Relaxed structures from a DFT study of CuZn (Pm-3m)

They can include metastable forms and reference structures, such as a clean host or a free molecule. Learned potentials proposed many of the starting structures, and made any amorphous part.

A crystal (CuZn), relaxed in rev-vdW-DF2:
2
Lattice="2.947 0 0 0 2.947 0 0 0 2.947" pbc="T T T"
Cu 0 0 0
Zn 1.474 1.474 1.474
